Relaxed surfaces of Al2SbP (R3m)

Miller indices refer to the conventional cell with roughly a = 4.1 Å, c = 19.9 Å. A slab's termination, or an adsorbate's site, needn't be the most stable one. Unless it was free, the lattice is the bulk crystal's, which may come from another functional.

A (11-20) slab with O added as an adsorbate (8 Al, 1 O, 4 P and 4 Sb atoms), relaxed in r2SCAN+rVV10 with the first 8 atoms held:
17
Lattice="7.1057 0 0 2.3686 6.7403 0 0 0 20.4337" pbc="T T F"
Sb 2.315 4.032 5.353
P 4.774 0.651 5.965
Al 4.494 2.93 6.32
Al 9.232 6.446 6.484
Al 1.349 3.112 7.678
Al 3.651 0.047 7.944
P 1.297 0.733 7.959
Sb 6.043 4.115 8.042
Al 0.134 0.048 10.027
P 4.827 0.645 9.958
Sb 2.482 4.102 9.988
Al 4.888 2.986 10.135
O 6.093 3.241 11.397
Al 5.681 6.685 11.647
Al 7.87 3.042 11.696
P 1.156 0.755 12.028
Sb 6.136 4.477 13.159

A (11-20) slab with O added as an adsorbate (8 Al, 1 O, 4 P and 4 Sb atoms), relaxed in r2SCAN+rVV10 with the first 8 atoms held:
17
Lattice="7.1057 0 0 2.3686 6.7403 0 0 0 20.4337" pbc="T T F"
Sb 2.315 4.032 5.353
P 4.774 0.651 5.965
Al 4.494 2.93 6.32
Al 9.232 6.446 6.484
Al 1.349 3.112 7.678
Al 3.651 0.047 7.944
P 1.297 0.733 7.959
Sb 6.043 4.115 8.042
P 4.888 0.765 9.898
Sb 2.468 4.051 9.936
Al 2.473 6.728 9.967
Al 4.941 3.109 10.264
Al 5.793 6.703 11.52
Al 0.977 2.711 11.632
P 1.225 0.459 11.978
O 6.478 5.523 12.504
Sb 5.915 3.633 12.766

A (11-20) slab (8 Al, 4 P and 4 Sb atoms), relaxed in r2SCAN+rVV10 with the first 8 atoms held:
16
Lattice="7.1057 0 0 2.3686 6.7403 0 0 0 20.4337" pbc="T T F"
Sb 2.315 4.032 5.353
P 4.774 0.651 5.965
Al 4.494 2.93 6.32
Al 9.232 6.446 6.484
Al 1.349 3.112 7.678
Al 3.651 0.047 7.944
P 1.297 0.733 7.959
Sb 6.043 4.115 8.042
Sb 2.49 4.114 9.89
Al 0.098 0.047 9.989
P 4.848 0.732 9.973
Al 4.901 3.109 10.256
Al 5.681 6.446 11.456
Al 8.042 2.929 11.611
P 1.22 0.651 11.968
Sb 5.865 4.03 12.585

A (11-20) slab with S added as an adsorbate (8 Al, 4 P, 1 S and 4 Sb atoms), relaxed in r2SCAN+rVV10 with the first 8 atoms held:
17
Lattice="7.1057 0 0 2.3686 6.7403 0 0 0 20.4337" pbc="T T F"
Sb 2.315 4.032 5.353
P 4.774 0.651 5.965
Al 4.494 2.93 6.32
Al 9.232 6.446 6.484
Al 1.349 3.112 7.678
Al 3.651 0.047 7.944
P 1.297 0.733 7.959
Sb 6.043 4.115 8.042
P 4.892 0.712 9.925
Sb 2.398 4.023 9.997
Al 2.524 6.732 10.005
Al 4.907 3.103 10.151
Al 3.504 0.883 11.799
Al 7.988 2.719 11.783
P 1.244 0.473 12.038
Sb 5.758 3.872 12.556
S 4.347 2.035 13.483

A (11-20) slab with S added as an adsorbate (8 Al, 4 P, 1 S and 4 Sb atoms), relaxed in r2SCAN+rVV10 with the first 8 atoms held:
17
Lattice="7.1057 0 0 2.3686 6.7403 0 0 0 20.4337" pbc="T T F"
Sb 2.315 4.032 5.353
P 4.774 0.651 5.965
Al 4.494 2.93 6.32
Al 9.232 6.446 6.484
Al 1.349 3.112 7.678
Al 3.651 0.047 7.944
P 1.297 0.733 7.959
Sb 6.043 4.115 8.042
P 4.899 0.7 9.901
Sb 2.376 4.113 9.945
Al 0.189 0.068 10.034
Al 4.776 3.048 10.119
Al 5.927 6.732 11.699
Al 8.016 2.985 11.855
P 1.325 0.659 12.034
S 5.67 2.992 12.213
Sb 6.867 4.876 13.444

A (11-20) slab with S added as an adsorbate (8 Al, 4 P, 1 S and 4 Sb atoms), relaxed in r2SCAN+rVV10 with the first 8 atoms held:
17
Lattice="7.1057 0 0 2.3686 6.7403 0 0 0 20.4337" pbc="T T F"
Sb 2.315 4.032 5.353
P 4.774 0.651 5.965
Al 4.494 2.93 6.32
Al 9.232 6.446 6.484
Al 1.349 3.112 7.678
Al 3.651 0.047 7.944
P 1.297 0.733 7.959
Sb 6.043 4.115 8.042
Al 0.038 0.064 9.914
Sb 2.533 4.074 9.899
P 4.802 0.725 9.965
Al 4.973 3.104 10.304
Al 5.793 6.378 11.593
Al 1.211 2.963 11.86
P 3.485 6.629 12.002
Sb 6.003 3.897 12.661
S 2.426 1.427 12.994
